Relaxed structures from a DFT study of CH3CHO adsorbed on Al-terminated RuAl(100)

They can include metastable forms and reference structures, such as a clean host or a free molecule. Learned potentials proposed many of the starting structures, and made any amorphous part.

A slab (Al48C2H4ORu36), relaxed in rev-vdW-DF2 with the first 48 atoms held:
91
Lattice="10.7907 0 0 -4.1503 9.9606 0 0 0 25" pbc="T T F"
Al 0 0 6
Al 4.15 0.83 6
Al 8.3 1.66 6
Al 1.66 2.49 6
Al 5.81 3.32 6
Al -0.83 4.15 6
Al 3.32 4.98 6
Al 7.471 5.81 6
Al 0.83 6.64 6
Al 4.98 7.471 6
Al -1.66 8.3 6
Al 2.49 9.131 6
Ru 2.075 0.415 7.496
Ru 6.225 1.245 7.496
Ru -0.415 2.075 7.496
Ru 3.735 2.905 7.496
Ru 7.886 3.735 7.496
Ru 1.245 4.565 7.496
Ru 5.395 5.395 7.496
Ru -1.245 6.225 7.496
Ru 2.905 7.056 7.496
Ru 7.055 7.886 7.496
Ru 0.415 8.716 7.496
Ru 4.565 9.546 7.496
Al 0 0 8.993
Al 4.15 0.83 8.993
Al 8.3 1.66 8.993
Al 1.66 2.49 8.993
Al 5.81 3.32 8.993
Al -0.83 4.15 8.993
Al 3.32 4.98 8.993
Al 7.471 5.81 8.993
Al 0.83 6.64 8.993
Al 4.98 7.471 8.993
Al -1.66 8.3 8.993
Al 2.49 9.131 8.993
Ru 2.075 0.415 10.489
Ru 6.225 1.245 10.489
Ru -0.415 2.075 10.489
Ru 3.735 2.905 10.489
Ru 7.886 3.735 10.489
Ru 1.245 4.565 10.489
Ru 5.395 5.395 10.489
Ru -1.245 6.225 10.489
Ru 2.905 7.056 10.489
Ru 7.055 7.886 10.489
Ru 0.415 8.716 10.489
Ru 4.565 9.546 10.489
Al 4.16 0.832 11.969
Al 8.292 1.658 11.973
Al 1.667 2.503 11.981
Al 5.8 3.317 11.976
Al -0.831 4.159 11.971
Al 3.317 4.977 11.976
Al 7.469 5.824 11.977
Al 0.832 6.628 11.977
Al 4.985 7.476 11.978
Al -1.658 8.289 11.971
Al 2.503 9.134 11.976
Al 6.628 9.947 11.983
Ru 2.061 0.422 13.461
Ru 6.223 1.244 13.535
Ru -0.4 2.066 13.474
Ru 3.707 2.897 13.55
Ru 7.874 3.744 13.528
Ru 5.392 5.398 13.528
Ru -1.245 6.224 13.535
Ru 2.909 7.053 13.528
Ru 0.427 8.709 13.528
Ru 1.248 4.535 13.555
Ru 7.055 7.918 13.556
Ru 4.593 9.556 13.553
Al 4.111 0.819 14.781
Al 8.332 1.672 14.782
Al 5.788 3.314 14.794
Al -0.828 4.115 14.784
Al 3.317 4.973 14.807
Al 7.468 5.834 14.796
Al 0.833 6.619 14.795
Al 4.986 7.479 14.807
Al -1.659 8.335 14.784
Al 2.511 9.136 14.796
Al 0.034 0.051 15.048
Al 1.637 2.438 15.012
O 1.369 1.947 16.688
C 0.555 0.769 16.906
H -1.957 9.338 17.293
H -0.369 1.093 17.435
C -2.845 9.766 17.81
H -3.489 8.926 18.119
H 1.689 0.31 18.714

A slab (Al48C2H4ORu36), relaxed in rev-vdW-DF2 with the first 48 atoms held:
91
Lattice="10.7907 0 0 -4.1503 9.9606 0 0 0 25" pbc="T T F"
Al 0 0 6
Al 4.15 0.83 6
Al 8.3 1.66 6
Al 1.66 2.49 6
Al 5.81 3.32 6
Al -0.83 4.15 6
Al 3.32 4.98 6
Al 7.471 5.81 6
Al 0.83 6.64 6
Al 4.98 7.471 6
Al -1.66 8.3 6
Al 2.49 9.131 6
Ru 2.075 0.415 7.496
Ru 6.225 1.245 7.496
Ru -0.415 2.075 7.496
Ru 3.735 2.905 7.496
Ru 7.886 3.735 7.496
Ru 1.245 4.565 7.496
Ru 5.395 5.395 7.496
Ru -1.245 6.225 7.496
Ru 2.905 7.056 7.496
Ru 7.055 7.886 7.496
Ru 0.415 8.716 7.496
Ru 4.565 9.546 7.496
Al 0 0 8.993
Al 4.15 0.83 8.993
Al 8.3 1.66 8.993
Al 1.66 2.49 8.993
Al 5.81 3.32 8.993
Al -0.83 4.15 8.993
Al 3.32 4.98 8.993
Al 7.471 5.81 8.993
Al 0.83 6.64 8.993
Al 4.98 7.471 8.993
Al -1.66 8.3 8.993
Al 2.49 9.131 8.993
Ru 2.075 0.415 10.489
Ru 6.225 1.245 10.489
Ru -0.415 2.075 10.489
Ru 3.735 2.905 10.489
Ru 7.886 3.735 10.489
Ru 1.245 4.565 10.489
Ru 5.395 5.395 10.489
Ru -1.245 6.225 10.489
Ru 2.905 7.056 10.489
Ru 7.055 7.886 10.489
Ru 0.415 8.716 10.489
Ru 4.565 9.546 10.489
Al 4.141 0.816 12.003
Al 8.282 1.662 11.965
Al 1.684 2.436 11.969
Al 5.8 3.311 11.985
Al -0.883 4.149 11.963
Al 3.383 4.984 11.95
Al 7.489 5.813 11.976
Al 0.813 6.704 11.972
Al 4.975 7.47 11.969
Al -1.656 8.32 12.001
Al 2.474 9.131 11.978
Al -4.133 9.946 11.971
Ru 1.26 4.58 13.292
Ru 6.215 1.242 13.537
Ru -0.41 2.076 13.467
Ru 5.425 5.399 13.513
Ru 2.875 7.041 13.54
Ru 7.054 7.888 13.537
Ru 4.56 9.541 13.52
Ru 2.064 0.454 13.612
Ru 3.682 2.905 13.614
Ru 7.89 3.732 13.557
Ru -1.205 6.202 13.555
Ru 0.417 8.678 13.601
Al 3.335 5.004 14.743
Al 10.772 0.027 14.799
Al 4.156 0.809 14.835
Al 8.32 1.659 14.78
Al 5.804 3.325 14.796
Al -0.782 4.114 14.847
Al 7.505 5.815 14.802
Al 4.965 7.458 14.784
Al -1.666 8.285 14.814
Al 2.493 9.122 14.811
Al 1.52 2.672 14.933
Al 0.847 6.513 15.023
O 0.485 3.9 16.216
C 0.904 5.259 16.719
H 1.954 5.133 17.063
H -1.014 5.738 17.617
C 0.038 5.588 17.92
H 0.383 6.527 18.383
H 0.06 4.793 18.684

A slab (Al48C2H4ORu36), relaxed in rev-vdW-DF2 with the first 48 atoms held:
91
Lattice="10.7907 0 0 -4.1503 9.9606 0 0 0 25" pbc="T T F"
Al 0 0 6
Al 4.15 0.83 6
Al 8.3 1.66 6
Al 1.66 2.49 6
Al 5.81 3.32 6
Al -0.83 4.15 6
Al 3.32 4.98 6
Al 7.471 5.81 6
Al 0.83 6.64 6
Al 4.98 7.471 6
Al -1.66 8.3 6
Al 2.49 9.131 6
Ru 2.075 0.415 7.496
Ru 6.225 1.245 7.496
Ru -0.415 2.075 7.496
Ru 3.735 2.905 7.496
Ru 7.886 3.735 7.496
Ru 1.245 4.565 7.496
Ru 5.395 5.395 7.496
Ru -1.245 6.225 7.496
Ru 2.905 7.056 7.496
Ru 7.055 7.886 7.496
Ru 0.415 8.716 7.496
Ru 4.565 9.546 7.496
Al 0 0 8.993
Al 4.15 0.83 8.993
Al 8.3 1.66 8.993
Al 1.66 2.49 8.993
Al 5.81 3.32 8.993
Al -0.83 4.15 8.993
Al 3.32 4.98 8.993
Al 7.471 5.81 8.993
Al 0.83 6.64 8.993
Al 4.98 7.471 8.993
Al -1.66 8.3 8.993
Al 2.49 9.131 8.993
Ru 2.075 0.415 10.489
Ru 6.225 1.245 10.489
Ru -0.415 2.075 10.489
Ru 3.735 2.905 10.489
Ru 7.886 3.735 10.489
Ru 1.245 4.565 10.489
Ru 5.395 5.395 10.489
Ru -1.245 6.225 10.489
Ru 2.905 7.056 10.489
Ru 7.055 7.886 10.489
Ru 0.415 8.716 10.489
Ru 4.565 9.546 10.489
Al 4.146 0.847 11.976
Al 8.282 1.67 11.972
Al 1.677 2.444 11.965
Al 5.827 3.332 12.001
Al -0.884 4.151 11.969
Al 3.385 4.99 11.973
Al 7.459 5.796 12.001
Al 0.81 6.698 11.95
Al 4.984 7.456 11.979
Al -1.664 8.289 11.984
Al 2.491 9.123 11.97
Al -4.142 9.947 11.966
Ru 1.258 4.587 13.3
Ru 6.228 1.244 13.535
Ru -0.417 2.083 13.473
Ru 2.904 7.019 13.547
Ru 7.055 7.876 13.534
Ru 0.407 8.741 13.516
Ru 4.563 9.539 13.52
Ru 2.069 0.42 13.557
Ru 3.7 2.933 13.553
Ru 7.928 3.742 13.611
Ru 5.361 5.383 13.601
Ru -1.232 6.178 13.601
Al 0.84 6.654 14.74
Al 10.782 0.018 14.781
Al 4.141 0.862 14.801
Al 8.331 1.654 14.801
Al 5.8 3.309 14.811
Al 7.451 5.81 14.834
Al 4.972 7.47 14.813
Al -1.654 8.294 14.795
Al 2.484 9.112 14.785
Al 1.608 2.522 14.851
Al -0.597 4.1 14.931
Al 3.194 4.944 15.035
O 0.959 3.575 16.255
C 2.087 4.442 16.761
H 0.921 6.292 17.048
H 2.675 3.772 17.415
C 1.5 5.534 17.628
H 2.302 6.086 18.143
H 0.795 5.136 18.379
